Relaxed structures from a DFT study of Cl substituting for Si at the Σ11 (113)[1-10] symmetric tilt grain boundary in fluorite NiSi2

They can include metastable forms and reference structures, such as a clean host or a free molecule. Learned potentials proposed many of the starting structures, and made any amorphous part.

A periodic cell (1 Cl, 42 Ni and 83 Si atoms), relaxed in r2SCAN with the first 21 atoms held:
126
Lattice="5.7128 -6.3158 0 5.7128 6.3158 0 0 0 23.3645" pbc="T T T"
Si 3.197 -3.366 0
Si 7.006 -3.366 0
Si 5.135 -1.866 0
Si 8.944 -1.866 0
Ni 1.745 0.496 0
Ni 5.553 0.496 0
Ni 9.362 0.496 0
Si 5.102 2.95 0
Si 7.039 4.45 0
Si 3.672 -0.09 1.33
Si 7.48 -0.09 1.33
Si 11.289 -0.09 1.33
Ni 3.865 -2.356 1.942
Ni 7.674 -2.356 1.942
Ni 5.769 3.96 1.942
Ni 3.865 -2.356 21.422
Ni 7.674 -2.356 21.422
Ni 5.769 3.96 21.422
Si 3.672 -0.09 22.034
Si 7.48 -0.09 22.034
Si 11.289 -0.09 22.034
Si 1.863 1.624 2.088
Si 5.671 1.624 2.088
Si 9.488 1.626 2.094
Si 5.742 -2.883 3.058
Si 3.836 3.436 3.061
Si 7.646 3.44 3.062
Ni 3.784 1.084 3.347
Ni 7.598 1.086 3.347
Ni 5.705 -5.23 3.366
Si 3.805 -1.186 3.859
Si 7.615 -1.185 3.862
Si 5.713 5.131 3.863
Si 1.902 0.543 4.596
Si 5.696 0.53 4.563
Si 9.509 0.537 4.571
Ni 1.911 -1.713 5.145
Ni 5.71 -1.726 5.127
Ni 9.524 -1.712 5.141
Si 3.793 2.292 5.346
Si 7.608 2.29 5.348
Si 5.716 -4.03 5.373
Si 3.814 -2.29 6.332
Si 7.618 -2.286 6.318
Si 5.716 4.034 6.317
Ni 5.693 1.722 6.518
Ni 9.512 1.716 6.543
Ni 1.922 1.732 6.592
Si 1.902 -0.533 7.118
Si 5.69 -0.533 7.086
Si 9.514 -0.537 7.12
Si 5.709 -5.135 7.822
Si 7.598 1.194 7.792
Si 3.829 1.187 7.862
Ni 3.8 -1.091 8.335
Ni 7.581 -1.069 8.281
Ni 5.708 5.228 8.326
Si 3.793 -3.448 8.63
Si 5.689 2.877 8.58
Si 7.624 -3.407 8.679
Si 1.899 -1.642 9.585
Si 5.726 -1.641 9.571
Si 9.496 -1.587 9.582
Ni 5.684 -3.975 9.747
Ni 7.558 2.345 9.722
Ni 3.796 2.357 9.804
Si 7.742 0.044 10.282
Si 3.894 0.046 10.37
Si 0.073 0.06 10.371
Si 4.354 -4.381 11.681
Si 6.285 -2.924 11.684
Ni 1.994 -0.58 11.682
Ni 5.848 -0.555 11.682
Ni 9.566 -0.314 11.684
Si 6.557 1.633 11.682
Si 2.316 1.762 11.664
Cl 4.936 3.031 11.679
Si 8.222 3.399 11.683
Si 3.89 0.048 12.995
Si 0.07 0.059 12.998
Si 7.739 0.044 13.085
Ni 5.678 -3.977 13.62
Ni 7.553 2.344 13.644
Ni 3.793 2.355 13.554
Si 1.896 -1.642 13.78
Si 5.723 -1.642 13.794
Si 9.496 -1.588 13.783
Si 3.788 -3.448 14.737
Si 7.621 -3.41 14.686
Si 5.684 2.878 14.782
Ni 3.797 -1.093 15.03
Ni 5.705 5.227 15.041
Ni 7.58 -1.072 15.082
Si 5.707 -5.137 15.546
Si 3.825 1.186 15.5
Si 7.596 1.192 15.573
Si 1.898 -0.533 16.247
Si 9.511 -0.538 16.245
Si 5.688 -0.534 16.277
Ni 1.92 1.73 16.774
Ni 5.689 1.721 16.844
Ni 9.509 1.715 16.821
Si 3.813 -2.292 17.033
Si 7.617 -2.288 17.046
Si 5.715 4.033 17.047
Si 5.713 -4.03 17.991
Si 3.79 2.292 18.018
Si 7.605 2.291 18.015
Ni 1.911 -1.713 18.22
Ni 5.709 -1.726 18.237
Ni 9.523 -1.713 18.224
Si 1.901 0.542 18.77
Si 5.694 0.529 18.8
Si 9.508 0.535 18.793
Si 3.803 -1.185 19.505
Si 7.614 -1.184 19.502
Si 5.712 5.133 19.501
Ni 5.703 -5.229 19.999
Ni 3.783 1.084 20.018
Ni 7.596 1.086 20.017
Si 5.742 -2.884 20.304
Si 3.835 3.435 20.303
Si 7.646 3.439 20.301
Si 1.862 1.625 21.274
Si 5.67 1.626 21.274
Si 9.486 1.627 21.269

A periodic cell (1 Cl, 42 Ni and 83 Si atoms), relaxed in r2SCAN with the first 21 atoms held:
126
Lattice="5.7128 -6.3158 0 5.7128 6.3158 0 0 0 23.3645" pbc="T T T"
Si 3.197 -3.366 0
Si 7.006 -3.366 0
Si 5.135 -1.866 0
Si 8.944 -1.866 0
Ni 1.745 0.496 0
Ni 5.553 0.496 0
Ni 9.362 0.496 0
Si 5.102 2.95 0
Si 7.039 4.45 0
Si 3.672 -0.09 1.33
Si 7.48 -0.09 1.33
Si 11.289 -0.09 1.33
Ni 3.865 -2.356 1.942
Ni 7.674 -2.356 1.942
Ni 5.769 3.96 1.942
Ni 3.865 -2.356 21.422
Ni 7.674 -2.356 21.422
Ni 5.769 3.96 21.422
Si 3.672 -0.09 22.034
Si 7.48 -0.09 22.034
Si 11.289 -0.09 22.034
Si 1.862 1.628 2.086
Si 5.681 1.628 2.09
Si 9.478 1.628 2.085
Si 5.739 -2.874 3.058
Si 3.836 3.447 3.061
Si 7.647 3.44 3.059
Ni 5.683 -5.226 3.339
Ni 3.79 1.093 3.339
Ni 7.609 1.093 3.36
Si 3.801 -1.175 3.857
Si 7.61 -1.173 3.855
Si 5.704 5.139 3.858
Si 1.884 0.543 4.55
Si 5.699 0.55 4.561
Si 9.516 0.554 4.594
Ni 1.902 -1.706 5.125
Ni 5.705 -1.7 5.13
Ni 9.515 -1.699 5.136
Si 5.688 -4.012 5.34
Si 3.796 2.303 5.339
Si 7.621 2.305 5.365
Si 3.806 -2.268 6.329
Si 7.609 -2.258 6.308
Si 5.71 4.051 6.32
Ni 1.874 1.735 6.493
Ni 5.705 1.743 6.52
Ni 9.531 1.748 6.582
Si 1.886 -0.515 7.092
Si 5.687 -0.503 7.096
Si 9.509 -0.514 7.114
Si 3.783 1.197 7.766
Si 7.604 1.217 7.816
Si 5.728 -5.097 7.865
Ni 3.778 -1.063 8.308
Ni 7.591 -1.039 8.312
Ni 5.692 5.255 8.305
Si 7.604 -3.385 8.531
Si 5.716 2.902 8.611
Si 3.816 -3.407 8.682
Si 1.873 -1.578 9.564
Si 9.516 -1.627 9.596
Si 5.667 -1.493 9.572
Ni 3.768 2.411 9.617
Ni 5.761 -3.872 9.787
Ni 7.589 2.364 9.763
Si 5.709 -6.248 10.372
Si 7.658 0.065 10.359
Si 3.756 0.232 10.373
Si 4.918 -2.704 11.623
Si 6.225 1.893 11.646
Si 8.231 3.508 11.633
Cl 7.185 -3.633 11.675
Ni 1.899 -0.566 11.673
Ni 9.544 -0.624 11.704
Ni 5.676 -0.398 11.665
Si 4.228 3.188 11.69
Si 9.61 1.558 12.374
Si 0.058 -0.033 12.979
Si 7.6 -0.038 12.964
Si 3.76 0.218 12.977
Ni 5.718 -3.931 13.578
Ni 7.696 2.268 13.553
Si 5.627 -1.541 13.747
Si 9.502 -1.686 13.781
Si 1.919 -1.647 13.759
Ni 3.79 2.372 13.756
Si 5.762 2.846 14.722
Si 3.822 -3.433 14.76
Si 7.606 -3.429 14.811
Ni 7.567 -1.081 15.029
Ni 5.72 5.195 15.031
Ni 3.775 -1.11 15.052
Si 5.75 -5.156 15.518
Si 3.79 1.155 15.6
Si 7.601 1.163 15.553
Si 9.513 -0.563 16.223
Si 1.894 -0.549 16.27
Si 5.683 -0.539 16.262
Ni 5.717 1.713 16.831
Ni 9.534 1.701 16.781
Ni 1.877 1.704 16.864
Si 7.606 -2.29 17.045
Si 5.717 4.016 17.034
Si 3.806 -2.299 17.057
Si 5.692 -4.038 18.025
Si 3.802 2.284 18.011
Si 7.623 2.275 18.003
Ni 1.903 -1.734 18.238
Ni 5.707 -1.725 18.233
Ni 9.517 -1.719 18.211
Si 1.886 0.52 18.813
Si 5.705 0.527 18.799
Si 9.517 0.528 18.778
Si 3.802 -1.186 19.508
Si 7.613 -1.188 19.503
Si 5.703 5.123 19.499
Ni 5.684 -5.239 20.024
Ni 3.792 1.084 20.015
Ni 7.608 1.08 20.007
Si 5.739 -2.887 20.308
Si 3.836 3.437 20.296
Si 7.647 3.426 20.309
Si 1.861 1.625 21.274
Si 5.678 1.625 21.271
Si 9.478 1.625 21.277

A periodic cell (42 Ni and 84 Si atoms), relaxed in r2SCAN with the first 21 atoms held:
126
Lattice="5.7128 -6.3158 0 5.7128 6.3158 0 0 0 23.3645" pbc="T T T"
Si 3.197 -3.366 0
Si 7.006 -3.366 0
Si 5.135 -1.866 0
Si 8.944 -1.866 0
Ni 1.745 0.496 0
Ni 5.553 0.496 0
Ni 9.362 0.496 0
Si 5.102 2.95 0
Si 7.039 4.45 0
Si 3.672 -0.09 1.33
Si 7.48 -0.09 1.33
Si 11.289 -0.09 1.33
Ni 3.865 -2.356 1.942
Ni 7.674 -2.356 1.942
Ni 5.769 3.96 1.942
Ni 3.865 -2.356 21.422
Ni 7.674 -2.356 21.422
Ni 5.769 3.96 21.422
Si 3.672 -0.09 22.034
Si 7.48 -0.09 22.034
Si 11.289 -0.09 22.034
Si 1.851 1.625 2.091
Si 5.666 1.626 2.088
Si 9.473 1.625 2.086
Si 5.736 -2.871 3.066
Si 3.833 3.446 3.062
Si 7.644 3.443 3.061
Ni 3.778 1.09 3.347
Ni 7.592 1.09 3.348
Ni 5.673 -5.22 3.361
Si 3.793 -1.179 3.861
Si 7.598 -1.178 3.859
Si 5.695 5.143 3.854
Si 5.691 0.546 4.566
Si 1.877 0.55 4.569
Si 9.489 0.556 4.594
Ni 1.889 -1.701 5.136
Ni 5.695 -1.706 5.143
Ni 9.505 -1.701 5.138
Si 3.772 2.303 5.344
Si 7.588 2.302 5.349
Si 5.663 -4.012 5.367
Si 3.786 -2.274 6.339
Si 7.601 -2.262 6.333
Si 5.697 4.06 6.308
Ni 1.864 1.742 6.537
Ni 5.684 1.736 6.53
Ni 9.465 1.751 6.581
Si 1.877 -0.512 7.101
Si 5.681 -0.524 7.11
Si 9.487 -0.505 7.105
Si 5.674 -5.086 7.828
Si 3.771 1.176 7.773
Si 7.565 1.227 7.865
Ni 3.77 -1.087 8.338
Ni 7.598 -1.044 8.329
Ni 5.68 5.282 8.312
Si 7.587 -3.408 8.622
Si 5.693 2.951 8.556
Si 3.736 -3.435 8.705
Si 1.84 -1.573 9.589
Si 5.704 -1.576 9.573
Si 9.487 -1.609 9.575
Ni 3.849 2.381 9.643
Ni 5.715 -3.921 9.777
Ni 7.435 2.399 9.834
Si 3.749 0.157 10.325
Si 5.637 -6.223 10.355
Si 7.576 0.105 10.386
Si 5.523 1.853 11.219
Si 7.147 -4.374 11.604
Si 4.963 -2.811 11.622
Ni 9.451 -0.589 11.708
Ni 1.905 -0.392 11.66
Ni 5.623 -0.447 11.662
Si 3.439 3.302 11.675
Si 8.211 3.485 11.663
Si 9.464 1.552 12.465
Si 0.018 -0.014 12.974
Si 7.498 0.043 13.008
Si 3.78 0.157 13.019
Ni 5.714 -4.004 13.524
Si 1.923 -1.617 13.745
Si 5.676 -1.637 13.735
Ni 3.952 2.359 13.653
Ni 7.686 2.35 13.657
Si 9.535 -1.67 13.795
Si 7.653 -3.471 14.675
Si 3.86 -3.445 14.791
Si 5.791 2.902 14.763
Ni 3.815 -1.12 15.032
Ni 7.6 -1.128 15.009
Ni 5.739 5.25 15.029
Si 5.745 -5.131 15.534
Si 3.85 1.16 15.539
Si 7.611 1.145 15.565
Si 9.524 -0.559 16.233
Si 5.717 -0.553 16.254
Si 1.927 -0.544 16.256
Ni 1.925 1.716 16.788
Ni 5.731 1.706 16.837
Ni 9.536 1.696 16.809
Si 7.627 -2.302 17.019
Si 5.735 4.023 17.032
Si 3.818 -2.299 17.058
Si 5.729 -4.042 18.002
Si 3.815 2.282 18.004
Si 7.632 2.279 18.016
Ni 1.915 -1.723 18.228
Ni 5.724 -1.733 18.223
Ni 9.533 -1.724 18.209
Si 1.908 0.534 18.779
Si 5.714 0.522 18.802
Si 9.526 0.524 18.792
Si 3.815 -1.188 19.505
Si 7.624 -1.194 19.495
Si 5.716 5.128 19.5
Ni 5.711 -5.233 20.008
Ni 3.797 1.082 20.012
Ni 7.615 1.077 20.015
Si 5.745 -2.885 20.305
Si 3.838 3.435 20.295
Si 7.649 3.43 20.305
Si 1.871 1.624 21.274
Si 5.681 1.624 21.271
Si 9.493 1.624 21.272

A periodic cell (1 Cl, 42 Ni and 83 Si atoms), relaxed in r2SCAN with the first 21 atoms held:
126
Lattice="5.7128 -6.3158 0 5.7128 6.3158 0 0 0 23.3645" pbc="T T T"
Si 3.197 -3.366 0
Si 7.006 -3.366 0
Si 5.135 -1.866 0
Si 8.944 -1.866 0
Ni 1.745 0.496 0
Ni 5.553 0.496 0
Ni 9.362 0.496 0
Si 5.102 2.95 0
Si 7.039 4.45 0
Si 3.672 -0.09 1.33
Si 7.48 -0.09 1.33
Si 11.289 -0.09 1.33
Ni 3.865 -2.356 1.942
Ni 7.674 -2.356 1.942
Ni 5.769 3.96 1.942
Ni 3.865 -2.356 21.422
Ni 7.674 -2.356 21.422
Ni 5.769 3.96 21.422
Si 3.672 -0.09 22.034
Si 7.48 -0.09 22.034
Si 11.289 -0.09 22.034
Si 1.859 1.63 2.081
Si 5.669 1.629 2.073
Si 9.469 1.628 2.081
Si 5.741 -2.861 3.044
Si 3.84 3.452 3.051
Si 7.642 3.451 3.053
Ni 5.677 -5.214 3.334
Ni 3.79 1.099 3.329
Ni 7.58 1.102 3.344
Si 3.796 -1.167 3.849
Si 7.608 -1.165 3.846
Si 5.703 5.152 3.849
Si 1.886 0.556 4.531
Si 5.688 0.556 4.563
Si 9.492 0.559 4.553
Ni 1.887 -1.681 5.127
Ni 5.706 -1.691 5.117
Ni 9.518 -1.681 5.125
Si 5.682 -3.992 5.317
Si 3.805 2.32 5.318
Si 7.574 2.324 5.335
Si 3.79 -2.246 6.296
Si 7.613 -2.248 6.291
Si 5.701 4.044 6.311
Ni 5.684 1.748 6.538
Ni 1.912 1.762 6.462
Ni 9.47 1.765 6.504
Si 1.866 -0.493 7.108
Si 5.687 -0.509 7.087
Si 9.499 -0.494 7.097
Si 5.705 -5.055 7.653
Si 3.77 1.197 7.781
Si 7.594 1.197 7.793
Ni 7.584 -1.06 8.301
Ni 3.792 -1.044 8.29
Ni 5.671 5.213 8.274
Si 7.579 -3.403 8.544
Si 3.686 -3.347 8.579
Si 5.64 2.885 8.657
Si 9.429 -1.768 9.528
Ni 5.641 -3.778 9.583
Si 1.901 -1.619 9.558
Si 5.694 -1.543 9.582
Ni 3.647 2.267 9.746
Ni 7.55 2.318 9.74
Cl 5.352 -5.837 10.25
Si 3.841 0.051 10.369
Si 7.699 0.055 10.353
Si 6.194 1.868 11.65
Si 8.107 3.424 11.648
Si 6.069 -2.997 11.674
Ni 5.825 -0.488 11.706
Si 4.319 3.364 11.662
Ni 2.127 -0.598 11.804
Ni 9.6 -0.5 11.792
Si 2.359 1.817 11.757
Si 9.614 1.802 12.442
Si 7.687 0.037 13.024
Si 0.162 0.034 13.088
Si 3.947 0.084 13.06
Ni 3.739 2.344 13.639
Ni 7.587 2.301 13.617
Ni 5.657 -3.966 13.715
Si 1.942 -1.669 13.843
Si 9.582 -1.656 13.818
Si 5.751 -1.634 13.794
Si 5.688 2.852 14.748
Si 3.763 -3.434 14.806
Si 7.599 -3.443 14.778
Ni 7.649 -1.092 15.041
Ni 3.84 -1.116 15.074
Ni 5.749 5.182 15.104
Si 5.739 -5.18 15.596
Si 3.805 1.162 15.56
Si 7.605 1.16 15.578
Si 1.934 -0.553 16.296
Si 5.737 -0.553 16.277
Si 9.539 -0.558 16.28
Ni 1.907 1.702 16.847
Ni 5.704 1.7 16.831
Ni 9.514 1.705 16.821
Si 3.83 -2.299 17.087
Si 7.635 -2.302 17.056
Si 5.725 3.999 17.079
Si 5.706 -4.039 18.026
Si 3.806 2.282 18.024
Si 7.607 2.278 18.022
Ni 5.736 -1.73 18.243
Ni 9.529 -1.728 18.247
Ni 1.923 -1.735 18.253
Si 1.898 0.52 18.813
Si 5.705 0.521 18.805
Si 9.513 0.524 18.803
Si 3.82 -1.187 19.517
Si 7.624 -1.188 19.515
Si 5.718 5.125 19.51
Ni 5.694 -5.237 20.021
Ni 3.796 1.08 20.02
Ni 7.601 1.082 20.016
Si 5.745 -2.888 20.317
Si 3.838 3.429 20.316
Si 7.648 3.427 20.321
Si 1.868 1.626 21.276
Si 5.678 1.625 21.276
Si 9.482 1.625 21.278

A periodic cell (1 Cl, 42 Ni and 83 Si atoms), relaxed in r2SCAN with the first 21 atoms held:
126
Lattice="5.7128 -6.3158 0 5.7128 6.3158 0 0 0 23.3645" pbc="T T T"
Si 3.197 -3.366 0
Si 7.006 -3.366 0
Si 5.135 -1.866 0
Si 8.944 -1.866 0
Ni 1.745 0.496 0
Ni 5.553 0.496 0
Ni 9.362 0.496 0
Si 5.102 2.95 0
Si 7.039 4.45 0
Si 3.672 -0.09 1.33
Si 7.48 -0.09 1.33
Si 11.289 -0.09 1.33
Ni 3.865 -2.356 1.942
Ni 7.674 -2.356 1.942
Ni 5.769 3.96 1.942
Ni 3.865 -2.356 21.422
Ni 7.674 -2.356 21.422
Ni 5.769 3.96 21.422
Si 3.672 -0.09 22.034
Si 7.48 -0.09 22.034
Si 11.289 -0.09 22.034
Si 1.861 1.628 2.084
Si 5.678 1.63 2.086
Si 9.486 1.626 2.084
Si 5.741 -2.886 3.047
Si 3.839 3.447 3.051
Si 7.649 3.434 3.05
Ni 5.686 -5.235 3.337
Ni 3.785 1.092 3.333
Ni 7.611 1.081 3.331
Si 3.81 -1.176 3.844
Si 7.623 -1.18 3.853
Si 5.717 5.133 3.857
Si 1.884 0.536 4.546
Si 5.707 0.528 4.527
Si 9.51 0.536 4.584
Ni 1.924 -1.712 5.115
Ni 5.713 -1.718 5.105
Ni 9.531 -1.703 5.122
Si 5.689 -4.023 5.328
Si 3.798 2.308 5.319
Si 7.624 2.296 5.323
Si 3.822 -2.282 6.317
Si 7.632 -2.261 6.295
Si 5.715 4.044 6.31
Ni 1.88 1.732 6.492
Ni 5.721 1.716 6.456
Ni 9.509 1.734 6.531
Si 1.937 -0.526 7.075
Si 5.719 -0.534 7.072
Si 9.534 -0.554 7.164
Si 3.82 1.155 7.668
Si 5.695 -5.121 7.791
Si 7.604 1.188 7.793
Ni 3.839 -1.081 8.329
Ni 7.576 -1.071 8.275
Ni 5.796 5.269 8.26
Si 7.601 -3.416 8.543
Si 5.684 2.846 8.534
Si 3.79 -3.428 8.616
Si 1.894 -1.628 9.545
Si 5.778 -1.61 9.593
Ni 3.721 2.13 9.624
Ni 5.683 -3.945 9.738
Ni 7.563 2.389 9.697
Si 5.762 -6.201 10.315
Si 7.804 0.084 10.278
Si 3.935 -0.049 10.43
Cl 4.19 4.154 10.76
Si 1.926 1.696 10.935
Si 6.582 1.689 11.634
Si 4.335 -4.297 11.701
Si 6.303 -2.882 11.735
Ni 5.89 -0.612 11.732
Ni 1.989 -0.531 11.675
Si 8.173 3.468 11.663
Ni 9.617 -0.209 11.814
Si 4.422 2.208 11.777
Si 3.828 0.084 13.044
Si 0.113 0.113 13.06
Si 7.716 0.062 13.094
Ni 5.664 -3.926 13.649
Ni 7.581 2.371 13.641
Si 1.888 -1.617 13.803
Si 5.711 -1.589 13.847
Ni 3.772 2.387 13.806
Si 9.529 -1.609 13.853
Si 3.781 -3.414 14.77
Si 7.566 -3.384 14.789
Si 5.707 2.919 14.782
Ni 3.783 -1.073 15.072
Ni 7.578 -1.041 15.126
Ni 5.737 5.261 15.097
Si 5.704 -5.104 15.572
Si 7.593 1.219 15.58
Si 3.779 1.186 15.652
Si 1.899 -0.5 16.304
Si 5.683 -0.502 16.305
Si 9.516 -0.524 16.264
Ni 9.501 1.73 16.84
Ni 1.86 1.748 16.879
Ni 5.7 1.746 16.875
Si 3.805 -2.28 17.065
Si 7.604 -2.266 17.088
Si 5.718 4.047 17.073
Si 5.676 -4.006 18.04
Si 3.783 2.316 18.035
Si 7.604 2.306 18.037
Ni 9.522 -1.695 18.241
Ni 1.911 -1.704 18.254
Ni 5.696 -1.7 18.26
Si 1.879 0.544 18.823
Si 5.696 0.547 18.825
Si 9.502 0.548 18.808
Si 3.799 -1.168 19.523
Si 7.61 -1.173 19.514
Si 5.707 5.143 19.514
Ni 5.682 -5.224 20.032
Ni 3.781 1.099 20.027
Ni 7.596 1.092 20.032
Si 5.739 -2.877 20.321
Si 3.837 3.447 20.314
Si 7.648 3.439 20.32
Si 1.858 1.629 21.283
Si 5.67 1.63 21.282
Si 9.477 1.63 21.285

A periodic cell (1 Cl, 42 Ni and 83 Si atoms), relaxed in r2SCAN with the first 21 atoms held:
126
Lattice="5.7128 -6.3158 0 5.7128 6.3158 0 0 0 23.3645" pbc="T T T"
Si 3.197 -3.366 0
Si 7.006 -3.366 0
Si 5.135 -1.866 0
Si 8.944 -1.866 0
Ni 1.745 0.496 0
Ni 5.553 0.496 0
Ni 9.362 0.496 0
Si 5.102 2.95 0
Si 7.039 4.45 0
Si 3.672 -0.09 1.33
Si 7.48 -0.09 1.33
Si 11.289 -0.09 1.33
Ni 3.865 -2.356 1.942
Ni 7.674 -2.356 1.942
Ni 5.769 3.96 1.942
Ni 3.865 -2.356 21.422
Ni 7.674 -2.356 21.422
Ni 5.769 3.96 21.422
Si 3.672 -0.09 22.034
Si 7.48 -0.09 22.034
Si 11.289 -0.09 22.034
Si 1.859 1.628 2.086
Si 5.66 1.627 2.09
Si 9.486 1.626 2.09
Si 5.742 -2.876 3.057
Si 3.836 3.441 3.055
Si 7.644 3.435 3.052
Ni 7.589 1.075 3.324
Ni 5.699 -5.217 3.36
Ni 3.768 1.097 3.357
Si 3.799 -1.175 3.854
Si 7.613 -1.194 3.872
Si 5.714 5.141 3.851
Si 5.692 0.536 4.548
Si 9.497 0.534 4.545
Si 1.882 0.535 4.576
Ni 1.905 -1.713 5.13
Ni 5.693 -1.709 5.112
Ni 9.543 -1.712 5.111
Si 7.59 2.29 5.316
Si 5.695 -4.014 5.379
Si 3.783 2.301 5.375
Si 3.804 -2.291 6.316
Si 7.619 -2.267 6.303
Si 5.716 4.026 6.319
Ni 1.883 1.689 6.538
Ni 5.728 1.713 6.5
Ni 9.449 1.716 6.49
Si 1.905 -0.554 7.115
Si 5.743 -0.572 7.109
Si 9.486 -0.569 7.098
Si 5.528 -5.211 7.766
Si 3.935 1.1 7.777
Si 7.593 1.211 7.819
Ni 3.811 -1.12 8.328
Ni 7.623 -1.007 8.344
Ni 5.719 5.209 8.332
Si 3.749 -3.452 8.597
Si 5.674 2.868 8.604
Cl 7.555 -4.014 8.872
Si 1.93 -1.604 9.601
Si 5.731 -1.604 9.621
Si 9.545 -1.621 9.622
Ni 5.536 -4.03 9.787
Ni 3.834 2.3 9.782
Ni 7.541 2.377 9.752
Si 0.044 0.019 10.385
Si 3.954 0.042 10.383
Si 7.723 0.089 10.366
Si 4.352 -4.469 11.74
Si 6.296 -2.957 11.669
Ni 2.039 -0.496 11.699
Ni 5.857 -0.487 11.731
Ni 9.634 -0.512 11.74
Si 6.279 1.878 11.696
Si 4.399 3.359 11.71
Si 8.215 3.373 11.69
Si 2.479 1.844 11.814
Si 0.121 0.079 13.029
Si 3.937 0.077 13.04
Si 7.73 0.084 13.039
Ni 5.669 -3.966 13.634
Ni 7.564 2.349 13.639
Ni 3.753 2.347 13.671
Si 1.94 -1.635 13.787
Si 5.755 -1.637 13.793
Si 9.554 -1.636 13.809
Si 3.784 -3.443 14.753
Si 7.586 -3.434 14.763
Si 5.69 2.877 14.762
Ni 3.826 -1.096 15.046
Ni 5.736 5.228 15.046
Ni 7.634 -1.092 15.057
Si 5.713 -5.137 15.557
Si 3.81 1.169 15.576
Si 7.616 1.179 15.557
Si 1.918 -0.539 16.267
Si 5.723 -0.538 16.265
Si 9.536 -0.537 16.264
Ni 1.893 1.714 16.836
Ni 5.706 1.714 16.838
Ni 9.514 1.713 16.831
Si 3.82 -2.296 17.048
Si 5.727 4.022 17.048
Si 7.628 -2.294 17.054
Si 5.702 -4.028 18.019
Si 3.799 2.288 18.019
Si 7.609 2.286 18.02
Ni 1.916 -1.721 18.232
Ni 5.722 -1.72 18.232
Ni 9.535 -1.72 18.23
Si 1.892 0.529 18.803
Si 5.703 0.531 18.804
Si 9.511 0.531 18.801
Si 3.812 -1.184 19.506
Si 7.622 -1.186 19.505
Si 5.718 5.131 19.506
Ni 5.694 -5.232 20.018
Ni 3.789 1.085 20.017
Ni 7.6 1.083 20.021
Si 5.742 -2.883 20.309
Si 3.839 3.435 20.308
Si 7.647 3.433 20.309
Si 1.865 1.624 21.277
Si 5.672 1.626 21.275
Si 9.484 1.626 21.277

A slab (1 Cl, 42 Ni and 83 Si atoms), relaxed in r2SCAN with the first 21 atoms held:
126
Lattice="5.7128 -6.3158 0 5.7128 6.3158 0 0 0 35.05" pbc="T T F"
Ni 3.911 -2.376 16.39
Ni 7.72 -2.376 16.39
Ni 5.816 3.94 16.39
Si 3.719 -0.104 16.989
Si 7.528 -0.104 16.989
Si 5.624 6.212 16.989
Si 3.239 -3.394 18.323
Si 7.047 -3.394 18.323
Si 5.179 -1.893 18.329
Si 8.988 -1.893 18.329
Ni 1.791 0.472 18.328
Ni 5.599 0.472 18.328
Ni 9.408 0.472 18.328
Si 5.143 2.922 18.323
Si 7.084 4.423 18.329
Si 3.718 -0.099 19.673
Si 7.527 -0.099 19.673
Si 5.623 6.217 19.673
Ni 3.9 -2.373 20.252
Ni 7.709 -2.373 20.252
Ni 5.804 3.943 20.252
Cl 9.555 0.856 5.034
Si 5.857 -2.794 6.509
Si 7.54 3.522 6.506
Ni 1.881 -0.502 6.944
Ni 5.807 -0.502 6.944
Si 3.842 -4.141 6.973
Ni 9.562 -0.201 6.954
Si 1.86 1.834 7.209
Si 5.826 1.833 7.208
Si 3.845 0.096 7.887
Si 5.766 -6.233 8.059
Si 7.641 0.084 8.055
Ni 3.844 2.391 8.448
Ni 5.685 -3.967 8.606
Ni 7.716 2.349 8.605
Si 9.557 -1.621 8.727
Si 1.951 -1.671 8.832
Si 5.735 -1.671 8.831
Si 7.669 -3.409 9.638
Si 5.732 2.908 9.639
Si 3.844 -3.366 9.755
Ni 3.845 -1.037 10.048
Ni 7.641 -1.124 10.071
Ni 5.762 5.191 10.073
Si 3.838 1.224 10.423
Si 5.729 -5.163 10.507
Si 7.659 1.154 10.505
Si 9.558 -0.579 11.226
Si 1.946 -0.542 11.25
Si 5.744 -0.543 11.249
Ni 1.934 1.732 11.716
Ni 5.739 1.732 11.716
Ni 9.549 1.704 11.774
Si 3.849 -2.282 12.036
Si 7.659 -2.293 12.042
Si 5.754 4.022 12.044
Si 3.836 2.286 12.937
Si 5.747 -4.034 12.956
Si 7.638 2.282 12.956
Ni 1.951 -1.732 13.222
Ni 5.748 -1.732 13.221
Ni 9.562 -1.729 13.226
Si 1.937 0.533 13.715
Si 5.738 0.533 13.715
Si 9.55 0.525 13.748
Si 3.845 -1.196 14.485
Si 7.651 -1.2 14.478
Si 5.752 5.117 14.478
Ni 3.832 1.078 14.947
Ni 5.745 -5.242 14.959
Ni 7.629 1.074 14.959
Si 5.788 -2.896 15.273
Si 3.883 3.418 15.275
Si 7.691 3.42 15.274
Si 1.91 1.609 16.231
Si 5.71 1.608 16.231
Si 9.523 1.608 16.226
Si 1.895 1.614 20.427
Si 5.702 1.613 20.426
Si 9.512 1.614 20.426
Si 5.774 -2.889 21.383
Si 3.87 3.426 21.382
Si 7.679 3.427 21.382
Ni 5.723 -5.227 21.7
Ni 3.818 1.089 21.701
Ni 7.627 1.089 21.699
Si 3.831 -1.189 22.165
Si 7.64 -1.188 22.165
Si 5.736 5.127 22.165
Si 1.921 0.547 22.94
Si 5.729 0.547 22.94
Si 9.538 0.548 22.94
Ni 1.929 -1.717 23.415
Ni 5.738 -1.717 23.415
Ni 9.546 -1.717 23.414
Si 5.726 -4.017 23.712
Si 3.821 2.299 23.713
Si 7.63 2.299 23.712
Si 3.833 -2.266 24.617
Si 7.642 -2.266 24.617
Si 5.738 4.049 24.617
Ni 1.917 1.758 24.919
Ni 5.726 1.758 24.918
Ni 9.534 1.758 24.918
Si 1.929 -0.53 25.399
Si 5.738 -0.53 25.399
Si 9.546 -0.53 25.399
Si 5.727 -5.105 26.186
Si 3.823 1.211 26.186
Si 7.632 1.211 26.185
Ni 3.833 -1.063 26.529
Ni 7.642 -1.063 26.528
Ni 5.737 5.252 26.528
Si 3.831 -3.354 27.045
Si 7.64 -3.354 27.045
Si 5.735 2.962 27.045
Si 1.924 -1.546 27.979
Si 5.733 -1.546 27.979
Si 9.541 -1.546 27.979
Ni 5.735 -3.909 28.076
Ni 3.83 2.407 28.076
Ni 7.639 2.407 28.076
Si 5.738 -6.204 28.563
Si 3.834 0.112 28.563
Si 7.642 0.112 28.563
